Relaxed crystal structures

K2CaY2S5 (R3m), relaxed in r2SCAN+rVV10:
{"group": "R3m", "cell": {"a": 4.042, "c": 53.465}, "sites": [["K", "3a", 0, 0, 0], ["K", "3a", 0, 0, 0.8023], ["Ca", "3a", 0, 0, 0.6034], ["Y", "3a", 0, 0, 0.2044], ["Y", "3a", 0, 0, 0.402], ["S", "3a", 0, 0, 0.0971], ["S", "3a", 0, 0, 0.2945], ["S", "3a", 0, 0, 0.5107], ["S", "3a", 0, 0, 0.7084], ["S", "3a", 0, 0, 0.8994]]}

KCaScS3 (P21/m), relaxed in r2SCAN+rVV10:
{"group": "P2_1/m", "cell": {"a": 6.862, "b": 3.892, "c": 10.344, "beta": 90.64}, "sites": [["K", "2e", 0.7511, 0.25, 0.0059], ["Ca", "2e", 0.0824, 0.25, 0.6559], ["Sc", "2e", 0.4115, 0.25, 0.3369], ["S", "2e", 0.1029, 0.25, 0.2076], ["S", "2e", 0.7255, 0.25, 0.5042], ["S", "2e", 0.4342, 0.25, 0.7868]]}

K2CaSc2S5 (P21/m), relaxed in r2SCAN+rVV10:
{"group": "P2_1/m", "cell": {"a": 6.754, "b": 3.858, "c": 17.7, "beta": 96.94}, "sites": [["K", "2e", 0.1494, 0.25, 0.2049], ["K", "2e", 0.3509, 0.25, 0.7987], ["Ca", "2e", 0.9491, 0.25, 0.5919], ["Sc", "2e", 0.5551, 0.25, 0.4029], ["Sc", "2e", 0.7504, 0.25, 0.0002], ["S", "2e", 0.2753, 0.25, 0.5029], ["S", "2e", 0.8397, 0.25, 0.3263], ["S", "2e", 0.6258, 0.25, 0.6708], ["S", "2e", 0.4401, 0.25, 0.078], ["S", "2e", 0.0566, 0.25, 0.9212]]}

K2MgSc2S5 (R3m), relaxed in r2SCAN+rVV10:
{"group": "R3m", "cell": {"a": 3.804, "c": 52.47}, "sites": [["K", "3a", 0, 0, 0], ["K", "3a", 0, 0, 0.8044], ["Mg", "3a", 0, 0, 0.6047], ["Sc", "3a", 0, 0, 0.2071], ["Sc", "3a", 0, 0, 0.4027], ["S", "3a", 0, 0, 0.0965], ["S", "3a", 0, 0, 0.2916], ["S", "3a", 0, 0, 0.514], ["S", "3a", 0, 0, 0.7097], ["S", "3a", 0, 0, 0.901]]}

K2MgSc2S5 (P3m1), relaxed in r2SCAN+rVV10:
{"group": "P3m1", "cell": {"a": 3.839, "c": 17.785}, "sites": [["K", "1a", 0, 0, 0], ["S", "1b", "1/3", "2/3", 0.124], ["Sc", "1c", "2/3", "1/3", 0.2021], ["S", "1a", 0, 0, 0.2805], ["K", "1b", "1/3", "2/3", 0.4039], ["S", "1c", "2/3", "1/3", 0.5278], ["Sc", "1a", 0, 0, 0.6062], ["S", "1b", "1/3", "2/3", 0.6826], ["Mg", "1b", "1/3", "2/3", 0.8196], ["S", "1c", "2/3", "1/3", 0.8748]]}

K2MgHfS4 (P2/m), relaxed in r2SCAN+rVV10:
{"group": "P2/m", "cell": {"a": 6.593, "b": 3.795, "c": 7.534, "beta": 107.02}, "sites": [["Hf", "1a", 0, 0, 0], ["Mg", "1e", 0.5, 0.5, 0], ["K", "1f", 0, 0.5, 0.5], ["K", "1g", 0.5, 0, 0.5], ["S", "2m", 0.7394, 0, 0.1906], ["S", "2n", 0.2235, 0.5, 0.1962]]}

K2MgSc2S5 (R3m), relaxed in r2SCAN+rVV10:
{"group": "R3m", "cell": {"a": 3.824, "c": 105.695}, "sites": [["K", "3a", 0, 0, 0], ["K", "3a", 0, 0, 0.7348], ["K", "3a", 0, 0, 0.4696], ["K", "3a", 0, 0, 0.2044], ["Sc", "3a", 0, 0, 0.3675], ["Sc", "3a", 0, 0, 0.1023], ["Sc", "3a", 0, 0, 0.8371], ["Sc", "3a", 0, 0, 0.5719], ["Mg", "3a", 0, 0, 0.9373], ["Mg", "3a", 0, 0, 0.6363], ["S", "3a", 0, 0, 0.6877], ["S", "3a", 0, 0, 0.0475], ["S", "3a", 0, 0, 0.4225], ["S", "3a", 0, 0, 0.7823], ["S", "3a", 0, 0, 0.1573], ["S", "3a", 0, 0, 0.5171], ["S", "3a", 0, 0, 0.8921], ["S", "3a", 0, 0, 0.252], ["S", "3a", 0, 0, 0.6133], ["S", "3a", 0, 0, 0.3124]]}

K2MgZrS4 (P2/m), relaxed in r2SCAN+rVV10:
{"group": "P2/m", "cell": {"a": 6.614, "b": 3.821, "c": 7.544, "beta": 107.15}, "sites": [["Zr", "1a", 0, 0, 0], ["Mg", "1e", 0.5, 0.5, 0], ["K", "1f", 0, 0.5, 0.5], ["K", "1g", 0.5, 0, 0.5], ["S", "2m", 0.7378, 0, 0.1913], ["S", "2n", 0.2256, 0.5, 0.1977]]}
